Relaxed structures from a DFT study of randomly placed Si atoms on Rh sites in Rh (Fm-3m); 12.0 per 100 lattice sites

They can include metastable forms, forms that only their symmetry keeps from distorting, and reference structures, such as a clean host or a free molecule. Many lattices were held, and may come from another functional. Learned potentials proposed many of the starting structures, and made any amorphous part.

A periodic cell (183 Rh and 25 Si atoms), relaxed in PBEsol with the lattice free:
208
Lattice="3.7532 -9.4714 9.3924 3.7447 -7.5796 -11.2701 13.1041 5.6753 0.0054" pbc="T T T"
Rh 14.896 -2.028 -9.452
Rh 5.606 -7.567 -9.436
Si 7.599 -5.774 -9.381
Rh 11.245 -5.844 -9.418
Rh 16.834 -3.799 -9.39
Rh 9.814 -3.637 -9.392
Rh 12.698 -3.697 -9.271
Si 5.619 -9.485 -7.77
Rh 5.657 -5.607 -7.698
Rh 9.374 -5.676 -7.562
Rh 7.534 -3.814 -7.624
Rh 9.315 -9.466 -7.49
Rh 3.794 -7.581 -7.518
Rh 7.427 -7.607 -7.483
Rh 11.203 -7.601 -7.524
Rh 13.096 -5.681 -7.505
Rh 16.859 -5.713 -7.527
Rh 14.999 -3.792 -7.471
Rh 13.109 -1.88 -7.479
Rh 14.989 -0.015 -7.471
Si 11.186 -3.905 -7.32
Rh 7.121 -9.564 -5.732
Si 5.621 -7.522 -5.746
Rh 7.406 -5.679 -5.654
Rh 5.661 -3.766 -5.66
Rh 17.246 -3.836 -5.747
Rh 9.331 -11.35 -5.615
Rh 11.211 -9.451 -5.649
Rh 9.31 -7.597 -5.629
Rh 13.105 -7.566 -5.628
Rh 16.878 -7.567 -5.591
Rh 3.878 -5.719 -5.625
Rh 11.216 -5.725 -5.612
Rh 15.015 -5.691 -5.643
Si 1.922 -3.837 -5.644
Rh 9.351 -3.804 -5.634
Rh 13.115 -3.81 -5.642
Rh 7.517 -1.912 -5.604
Rh 11.228 -1.907 -5.611
Rh 15.027 -1.91 -5.615
Rh 13.143 -0.015 -5.621
Si 5.614 -11.548 -5.511
Rh 7.362 -7.56 -3.863
Rh 14.959 -11.347 -3.793
Rh 9.296 -9.464 -3.762
Rh 13.097 -9.461 -3.756
Rh 3.889 -7.597 -3.796
Si 5.607 -5.69 -3.765
Rh 3.801 -3.8 -3.77
Rh 15.028 -3.808 -3.759
Rh 5.608 -1.848 -3.77
Rh 7.582 -0.037 -3.817
Rh 15.03 -0.005 -3.777
Rh 13.163 1.874 -3.778
Rh 9.398 -13.258 -3.701
Rh 7.49 -11.379 -3.743
Rh 11.225 -11.347 -3.743
Rh 16.881 -9.511 -3.701
Rh 11.212 -7.584 -3.732
Rh 14.99 -7.559 -3.748
Rh 18.731 -7.63 -3.685
Rh 9.295 -5.683 -3.746
Rh 13.139 -5.686 -3.736
Rh 16.881 -5.678 -3.749
Rh 11.226 -3.783 -3.747
Rh 13.114 -1.914 -3.743
Rh 11.199 -0.062 -3.75
Rh 5.667 -9.509 -3.559
Rh 9.269 -1.979 -3.615
Rh 7.311 -3.792 -3.497
Si 14.967 -13.324 -2.031
Si 9.502 -3.922 -1.987
Si 7.363 -1.745 -2.015
Rh 16.776 -11.524 -1.92
Rh 9.387 -11.369 -1.858
Rh 13.099 -11.344 -1.874
Rh 11.204 -9.454 -1.878
Rh 14.981 -9.475 -1.863
Si 18.671 -9.518 -1.865
Rh 9.314 -7.624 -1.886
Rh 13.141 -7.577 -1.867
Rh 16.82 -7.567 -1.863
Rh 7.415 -5.81 -1.89
Rh 3.842 -5.662 -1.939
Rh 11.24 -5.697 -1.877
Si 14.965 -5.702 -1.864
Rh 1.895 -3.822 -1.881
Rh 13.151 -3.83 -1.877
Rh 3.757 -1.909 -1.89
Rh 15.015 -1.91 -1.859
Rh 5.602 0.047 -1.903
Rh 13.125 -0.01 -1.879
Si 9.495 0.126 -1.926
Rh 11.224 1.931 -1.88
Rh 13.101 3.775 -1.855
Rh 9.363 -15.149 -1.839
Rh 7.515 -13.266 -1.837
Rh 5.643 -11.367 -1.824
Si 7.553 -9.496 -1.84
Rh 5.588 -7.645 -1.78
Si 5.492 -3.786 -1.777
Rh 16.813 -3.818 -1.847
Rh 11.067 -1.901 -1.758
Rh 11.234 -13.362 -1.61
Rh 7.695 -3.586 -0.417
Rh 7.757 -0.137 -0.259
Rh 5.669 -1.903 -0.075
Rh 7.427 -15.204 -0.04
Si 9.289 -13.157 0.045
Rh 7.498 -11.367 0.014
Rh 11.274 -11.322 0.02
Si 15.022 -11.12 0.023
Rh 5.595 -9.486 0.042
Rh 9.35 -9.488 0.033
Rh 13.1 -9.462 0.033
Rh 16.923 -9.511 -0.043
Rh 7.489 -7.61 0.019
Rh 11.226 -7.568 0.035
Rh 14.966 -7.59 0.027
Rh 18.737 -7.59 -0.006
Si 3.767 -7.54 0.022
Rh 5.652 -5.674 0
Rh 9.355 -5.689 -0.005
Rh 13.132 -5.7 0.004
Rh 16.81 -5.707 0.015
Rh 3.755 -3.796 -0.002
Rh 11.255 -3.812 0.014
Rh 14.972 -3.768 0.038
Rh 1.889 -1.899 -0.015
Rh 13.094 -1.9 -0.009
Rh 15.013 -0.058 -0.018
Rh 3.761 0.012 -0.007
Rh 11.202 0.024 -0.013
Rh 5.672 1.925 0.001
Rh 13.097 1.896 0.003
Rh 9.334 2.085 -0.021
Si 11.22 3.751 0.016
Si 9.476 -1.904 0.205
Rh 5.644 -3.768 1.843
Rh 9.331 -3.77 1.838
Rh 7.491 -1.892 1.829
Rh 5.607 -0.002 1.846
Rh 7.476 -13.281 1.903
Rh 5.623 -11.376 1.9
Rh 9.386 -11.388 1.87
Rh 13.112 -11.364 1.909
Rh 7.504 -9.482 1.914
Rh 14.98 -9.482 1.928
Rh 5.584 -7.585 1.86
Rh 9.367 -7.576 1.919
Rh 13.096 -7.585 1.938
Rh 16.892 -7.605 1.883
Rh 3.755 -5.692 1.863
Rh 7.49 -5.66 1.869
Rh 11.207 -5.683 1.918
Rh 14.977 -5.705 1.909
Rh 1.877 -3.807 1.887
Rh 13.105 -3.818 1.919
Rh 16.832 -3.782 1.875
Rh 3.743 -1.895 1.876
Rh 11.264 -1.895 1.885
Rh 14.986 -1.891 1.887
Rh 9.382 0.02 1.871
Rh 13.108 0.02 1.875
Rh 11.197 1.965 1.86
Rh 11.274 -9.46 1.968
Si 13.152 -9.507 3.71
Rh 5.632 -5.679 3.743
Rh 3.755 -3.807 3.73
Rh 7.478 -3.784 3.726
Rh 9.357 -1.885 3.741
Rh 7.443 -11.398 3.762
Rh 5.581 -9.483 3.764
Rh 9.361 -9.431 3.794
Rh 3.759 -7.567 3.779
Rh 7.475 -7.553 3.774
Rh 14.995 -7.596 3.777
Rh 9.373 -5.692 3.836
Rh 16.875 -5.722 3.756
Rh 11.239 -3.792 3.805
Rh 15.007 -3.788 3.794
Rh 13.129 -1.917 3.816
Rh 11.255 -0.026 3.758
Rh 14.983 0.001 3.782
Rh 11.185 -7.507 3.872
Rh 13.075 -5.625 3.887
Rh 5.603 -11.355 5.642
Rh 7.472 -9.466 5.641
Rh 13.152 -7.672 5.598
Si 9.23 -7.641 5.61
Rh 15.072 -5.702 5.62
Si 11.157 -5.632 5.628
Rh 9.337 -3.766 5.637
Si 13.166 -3.655 5.645
Rh 11.238 -1.897 5.643
Rh 5.599 -7.593 5.655
Rh 3.759 -5.66 5.658
Rh 7.472 -5.653 5.65
Si 16.879 -3.797 5.66
Rh 15.021 -1.908 5.667
Rh 13.028 -5.635 7.244
Rh 11.163 -7.536 7.334
Rh 5.584 -9.468 7.515
Rh 7.502 -7.547 7.53
Rh 9.358 -5.663 7.507
Rh 14.989 -3.824 7.498
Rh 3.74 -7.586 7.554
Rh 16.811 -3.816 9.392

A periodic cell (183 Rh and 25 Si atoms), relaxed in PBEsol with the lattice free:
208
Lattice="3.7613 -7.5498 -11.299 -11.2613 3.7697 -7.5215 7.5057 11.3063 -3.7595" pbc="T T T"
Rh -1.88 3.78 -20.696
Rh 0.017 5.711 -20.703
Rh -5.618 -1.946 -18.825
Rh -3.76 -0.012 -18.823
Rh -1.901 1.872 -18.838
Rh -3.757 3.77 -18.828
Rh 0.009 3.791 -18.832
Rh 1.936 5.644 -18.776
Rh -1.866 5.659 -18.818
Rh 0.014 7.534 -18.798
Si -0.144 1.883 -17.114
Rh -7.55 -2.019 -16.989
Rh -3.743 -1.904 -16.97
Rh -1.879 -0.014 -16.95
Si 3.795 5.629 -16.963
Rh -5.595 -3.782 -16.945
Rh -5.627 -0.024 -16.944
Rh -3.745 1.877 -16.918
Rh 3.706 1.857 -16.915
Rh -1.807 3.739 -16.904
Rh 5.62 3.805 -16.943
Rh -3.769 5.666 -16.923
Rh 0.014 5.651 -16.923
Rh 1.941 7.513 -16.931
Rh -1.883 7.553 -16.939
Rh 0.009 9.426 -16.921
Rh 1.607 3.516 -16.691
Rh 0.273 0.215 -15.374
Rh -3.71 -3.769 -15.055
Rh -5.614 -1.887 -15.066
Rh -7.483 -0.034 -15.077
Rh 3.714 0.01 -15.076
Rh -1.845 1.883 -15.094
Rh 5.643 1.865 -15.097
Rh -3.741 3.764 -15.053
Rh 3.764 3.803 -15.092
Rh 1.929 5.658 -15.102
Rh -3.755 7.574 -15.056
Rh -1.895 9.425 -15.075
Rh -0.013 -3.749 -15.031
Rh -1.81 -1.853 -15.046
Rh 1.882 -1.915 -15.05
Rh -3.72 -0.019 -15.049
Rh -5.636 1.884 -15.04
Rh 7.504 3.765 -15.046
Rh -1.867 5.673 -15.046
Rh 5.611 5.671 -15.04
Rh 0.054 7.528 -15.033
Rh 3.766 7.554 -15.02
Rh 1.893 9.408 -15.041
Si 2.012 1.882 -14.924
Si -0.106 3.936 -14.933
Rh 0.041 1.902 -13.3
Rh 1.883 3.763 -13.279
Rh -1.886 -3.783 -13.178
Rh 1.854 -3.765 -13.173
Rh -3.722 -1.878 -13.184
Si -0.027 -1.89 -13.183
Si 3.779 -1.886 -13.169
Rh 1.844 -0.104 -13.201
Rh -5.616 -0.01 -13.171
Rh -1.766 -0.029 -13.183
Rh 5.598 -0.035 -13.167
Rh -7.501 1.888 -13.178
Rh -3.73 1.874 -13.173
Rh 3.75 1.867 -13.187
Rh 7.502 1.906 -13.178
Rh -5.628 3.769 -13.17
Rh -1.879 3.753 -13.167
Rh -3.748 5.675 -13.19
Rh 3.699 5.659 -13.153
Rh 7.503 5.651 -13.152
Rh -5.639 7.552 -13.182
Rh -1.86 7.56 -13.157
Rh 0.018 9.421 -13.185
Rh -3.753 9.458 -13.172
Rh -1.884 11.315 -13.168
Rh -0.006 -5.667 -13.15
Si 9.298 3.747 -13.104
Rh 5.602 3.777 -13.135
Rh 0.076 5.716 -13.125
Si 1.906 7.519 -13.127
Rh 3.736 9.37 -13.142
Rh 5.67 7.476 -13.04
Si 1.955 1.853 -11.39
Rh 0.067 3.696 -11.448
Rh 1.886 -5.684 -11.281
Rh -0.01 -3.757 -11.285
Rh 3.751 -3.774 -11.33
Rh -1.841 -1.893 -11.297
Rh 1.885 -1.897 -11.297
Rh 5.625 -1.911 -11.303
Rh -7.495 -0.003 -11.275
Rh -3.717 -0.003 -11.296
Rh 3.735 -0.002 -11.313
Rh 0.079 0.117 -11.277
Rh -9.379 1.857 -11.278
Rh -5.591 1.879 -11.27
Rh 5.641 1.875 -11.269
Rh 3.659 3.742 -11.257
Rh -7.525 3.774 -11.283
Rh 7.513 3.754 -11.298
Si 5.495 5.549 -11.311
Rh -5.632 5.647 -11.299
Rh -1.815 5.631 -11.272
Rh 9.386 5.637 -11.308
Rh -3.741 7.518 -11.285
Rh 3.708 7.516 -11.26
Si 7.609 7.645 -11.316
Rh -5.638 9.437 -11.29
Rh 1.867 9.429 -11.302
Rh -1.879 9.452 -11.279
Rh -3.8 11.332 -11.298
Rh 0.019 11.302 -11.286
Rh -1.916 13.199 -11.3
Rh -1.887 1.906 -11.242
Rh -3.718 3.76 -11.233
Rh 0.012 7.584 -11.248
Rh 1.784 5.666 -11.023
Rh 7.398 5.745 -9.614
Rh 1.873 -3.774 -9.402
Rh 0.015 -1.885 -9.392
Rh 3.765 -1.882 -9.392
Rh -5.59 0.023 -9.424
Rh -1.901 -0.018 -9.412
Rh 1.901 0.006 -9.416
Rh 5.618 -0.005 -9.402
Si -0.099 1.664 -9.382
Rh -7.51 1.927 -9.365
Si -3.708 1.886 -9.442
Rh 3.73 1.872 -9.396
Rh 1.541 3.502 -9.355
Rh -9.419 3.727 -9.389
Rh -5.622 3.771 -9.409
Rh 5.611 3.772 -9.416
Rh -7.531 5.613 -9.403
Rh 3.829 5.643 -9.389
Rh -3.732 5.651 -9.422
Si -0.09 5.735 -9.45
Rh -5.635 7.507 -9.407
Rh 9.37 7.53 -9.431
Rh -1.882 7.559 -9.398
Si 1.997 7.611 -9.363
Rh -3.768 9.442 -9.404
Rh 0.008 9.441 -9.399
Rh 3.725 9.436 -9.397
Rh -1.871 11.332 -9.389
Rh 1.889 11.342 -9.382
Rh -0.002 13.227 -9.443
Rh -1.457 3.751 -9.3
Rh 5.626 7.611 -9.286
Rh 1.775 5.591 -7.67
Si -11.198 3.743 -7.605
Rh -3.7 3.723 -7.615
Rh 3.716 3.767 -7.574
Si 7.623 7.412 -7.646
Rh 0.055 7.525 -7.606
Si 5.51 9.528 -7.634
Rh -1.855 -1.898 -7.49
Rh 1.919 -1.863 -7.524
Rh -3.751 -0.007 -7.517
Rh 0.009 0.025 -7.533
Si 3.785 -0.029 -7.502
Rh 1.949 1.805 -7.467
Rh -5.58 1.862 -7.539
Rh -1.898 1.865 -7.53
Rh 5.614 1.861 -7.524
Si -7.475 3.764 -7.513
Rh -5.628 5.629 -7.529
Rh -1.877 5.645 -7.536
Rh 5.677 5.738 -7.475
Rh -3.74 7.545 -7.497
Rh 3.735 7.544 -7.511
Rh -1.918 9.384 -7.453
Rh 1.872 9.447 -7.504
Rh -0.049 11.311 -7.451
Rh 3.76 11.324 -7.514
Si 0.004 3.769 -7.299
Rh 7.229 9.134 -5.93
Si -1.733 7.417 -5.802
Rh -5.594 3.755 -5.684
Rh -1.918 3.758 -5.654
Rh 3.739 5.632 -5.658
Rh -3.753 5.656 -5.67
Rh 1.873 7.529 -5.658
Rh 3.856 9.384 -5.651
Rh -0.009 -1.905 -5.602
Rh -1.869 0.022 -5.645
Rh 1.878 -0.017 -5.606
Si -3.754 1.907 -5.61
Rh 0.01 1.882 -5.638
Rh 3.755 1.878 -5.613
Rh 1.891 3.743 -5.624
Rh 0.007 5.65 -5.639
Rh 5.655 11.323 -5.625
Si 5.506 7.445 -5.518
Rh -0.011 -0.007 -3.751
Rh -5.645 1.892 -3.789
Rh -1.912 1.899 -3.776
Si 1.843 1.884 -3.784
Rh -0.001 3.778 -3.75
Rh 3.749 7.547 -3.767
Rh 3.743 3.749 -3.746
Rh 1.868 5.657 -3.743
Rh 5.698 9.564 -3.697
Rh 0.023 1.874 -1.89
Rh 1.87 3.752 -1.888
Rh 3.747 5.642 -1.899

A periodic cell (183 Rh and 25 Si atoms), relaxed in PBEsol with the lattice free:
208
Lattice="0.0192 7.5123 11.2729 -0.0106 -11.3047 7.5393 15.0469 0.0216 0.0112" pbc="T T T"
Rh 7.535 0.015 0.027
Rh 11.241 -0.005 0.051
Rh 3.759 -1.873 1.876
Si 7.371 -1.823 1.892
Si 11.459 -1.798 1.907
Rh 15.042 -1.832 1.875
Rh 1.849 0.007 1.887
Rh 5.673 0.013 1.889
Rh 13.168 0.042 1.892
Rh 9.403 0.163 1.897
Rh 9.422 -1.993 3.384
Si 0.07 -3.704 3.492
Rh 7.532 -3.761 3.722
Rh 1.872 -1.888 3.743
Rh 7.541 -0.001 3.734
Rh 11.289 -0.016 3.745
Rh 9.405 -5.64 3.783
Rh 3.723 -3.796 3.761
Rh 11.339 -3.747 3.79
Rh 5.638 -1.888 3.774
Rh 13.2 -1.873 3.796
Rh 3.774 0.007 3.759
Rh 15.045 -0.009 3.805
Rh 1.889 1.884 3.798
Rh 5.629 1.913 3.76
Rh 9.422 1.911 3.797
Rh 13.176 1.9 3.786
Rh 13.568 -3.915 5.389
Rh 1.52 -3.795 5.48
Rh 3.727 -5.658 5.638
Rh 11.359 -5.627 5.633
Rh 5.623 -3.775 5.638
Rh 9.416 -3.754 5.614
Rh 3.727 -1.909 5.641
Rh 7.573 -1.889 5.602
Rh 11.302 -1.891 5.633
Rh 5.647 -0.018 5.638
Rh 9.454 -0.018 5.643
Rh 7.536 1.865 5.64
Rh 13.121 -7.557 5.661
Rh 5.617 -7.512 5.663
Rh 9.4 -7.49 5.707
Si 0.06 -5.731 5.697
Rh 7.489 -5.626 5.683
Rh 1.869 -0.024 5.655
Rh 13.158 0.01 5.694
Rh 3.779 1.887 5.67
Rh 11.291 1.889 5.675
Rh 15.038 1.883 5.651
Rh 5.634 3.777 5.658
Rh 13.204 3.777 5.68
Rh 1.719 -7.467 5.765
Si 15.019 -1.72 5.782
Rh 1.944 3.697 5.79
Si 7.529 -3.661 7.395
Si 1.901 1.764 7.442
Rh 3.734 -11.276 7.546
Rh 5.605 -9.391 7.548
Rh 9.384 -9.354 7.541
Rh 13.356 -5.705 7.459
Rh 1.885 -5.562 7.502
Rh 5.598 -5.649 7.545
Rh 11.325 -3.827 7.534
Rh 1.834 -1.898 7.466
Rh 5.669 -1.902 7.491
Rh 9.435 -1.9 7.509
Rh 13.166 -1.92 7.485
Rh 3.758 -0.036 7.52
Rh 7.536 -0.01 7.516
Si 11.298 -0.003 7.529
Rh 5.657 1.872 7.515
Rh 9.425 1.868 7.525
Rh 13.137 1.892 7.549
Rh 7.519 3.766 7.52
Rh 11.292 3.787 7.527
Si 3.879 3.865 7.525
Rh 1.852 -9.382 7.552
Rh 13.147 -9.385 7.562
Si 14.925 -7.686 7.555
Rh 3.714 -7.499 7.565
Rh 11.301 -7.419 7.595
Rh 9.305 -5.556 7.57
Rh 0.004 -3.775 7.632
Rh 3.775 -3.717 7.574
Rh 0.029 0.121 7.635
Rh 0.055 3.613 7.615
Rh 7.439 -7.438 7.675
Rh 5.798 -3.846 9.329
Rh 3.702 1.9 9.285
Rh 3.736 -9.392 9.439
Rh 7.48 -9.376 9.443
Rh 11.302 -9.366 9.449
Rh 0.045 -9.345 9.418
Si 1.957 -7.639 9.439
Si 5.529 -7.62 9.431
Rh 9.392 -7.499 9.436
Rh 0.208 -5.811 9.43
Si 11.334 -5.657 9.42
Rh 9.454 -3.756 9.42
Rh 13.162 -3.823 9.414
Rh 1.902 -3.732 9.422
Si 3.802 -1.919 9.392
Rh 7.557 -1.914 9.39
Rh 11.312 -1.917 9.439
Rh 1.905 -0.062 9.405
Rh 5.641 -0.03 9.384
Rh 9.43 -0.046 9.388
Rh 13.116 -0.033 9.39
Rh 7.528 1.871 9.407
Rh 11.282 1.867 9.396
Rh 1.924 3.755 9.356
Rh 5.633 3.752 9.387
Rh 9.398 3.776 9.424
Rh 13.164 3.774 9.42
Rh 7.544 5.648 9.438
Rh 0.036 5.652 9.388
Rh 3.775 5.653 9.393
Rh 11.267 5.661 9.422
Rh 13.179 -7.499 9.46
Rh 3.684 -5.648 9.45
Si 7.62 -5.632 9.508
Rh 14.996 -1.891 9.452
Si 14.982 1.9 9.527
Rh 5.661 -5.738 11.178
Rh 5.629 -1.913 11.226
Rh 1.873 1.866 11.22
Rh 3.787 3.73 11.243
Rh 3.666 -7.487 11.321
Rh 7.53 -7.515 11.303
Rh 11.286 -7.49 11.301
Rh 13.189 -5.658 11.314
Rh 9.428 -5.631 11.296
Rh 0.017 -3.807 11.301
Rh 3.79 -3.761 11.275
Rh 7.554 -3.766 11.287
Rh 11.306 -3.758 11.313
Rh 1.894 -1.876 11.31
Si 9.395 -1.887 11.301
Si 13.207 -1.916 11.303
Rh 3.765 -0.015 11.259
Rh 7.536 -0.045 11.266
Rh 11.286 -0.04 11.271
Rh 15.04 -0.011 11.274
Rh 5.636 1.858 11.277
Rh 9.406 1.868 11.263
Rh 13.177 1.871 11.262
Rh 7.548 3.757 11.321
Rh 11.262 3.769 11.329
Rh 15.043 3.767 11.277
Rh 5.662 5.646 11.299
Rh 1.909 5.653 11.256
Rh 13.157 5.666 11.291
Rh 0.037 -7.522 11.356
Si 1.879 -5.576 11.444
Rh 9.404 5.566 11.645
Si 1.783 0.026 13.042
Rh 13.155 -0.046 13.136
Rh 1.914 3.728 13.137
Rh 9.409 -7.518 13.192
Rh 0.037 -5.673 13.218
Rh 3.772 -5.648 13.204
Rh 7.5 -5.636 13.177
Rh 11.303 -5.611 13.216
Rh 1.906 -3.761 13.169
Rh 5.645 -3.766 13.157
Rh 9.42 -3.762 13.184
Rh 13.16 -3.751 13.17
Rh 3.787 -1.853 13.151
Rh 7.548 -1.892 13.167
Rh 11.276 -1.901 13.167
Rh 15.029 -1.873 13.178
Rh 5.644 -0.032 13.166
Rh 9.411 -0.037 13.161
Rh 3.755 1.794 13.153
Rh 7.517 1.846 13.152
Rh 11.29 1.865 13.162
Rh 15.035 1.9 13.181
Si 9.415 3.531 13.16
Rh 5.656 3.751 13.158
Rh 13.179 3.753 13.168
Si 13.014 1.788 14.946
Rh 1.941 -1.617 14.954
Rh 1.953 1.725 14.98
Rh 5.649 1.854 15.03
Rh 1.88 -5.652 15.084
Rh 5.673 -5.631 15.076
Rh 9.411 -5.625 15.078
Rh 13.139 -5.62 15.093
Rh 0.039 -3.765 15.051
Rh 7.535 -3.754 15.08
Si 11.316 -3.762 15.09
Rh 3.705 -3.728 15.086
Rh 5.625 -1.89 15.056
Rh 9.403 -1.934 15.077
Rh 13.176 -1.919 15.057
Si 3.85 0.007 15.139
Rh 7.524 -0.016 15.063
Rh 11.268 -0.033 15.051
Rh 14.932 0.12 15.13
Rh 5.638 -3.768 16.95
Si 1.899 -3.728 16.917
Rh 0.02 -1.936 16.894
Rh 3.731 -1.886 16.938
Rh 11.274 -1.915 16.931
Rh 9.416 -3.793 16.973
Rh 13.157 -3.768 16.962
Rh 7.525 -1.864 16.957
Rh 0.033 -3.76 18.783
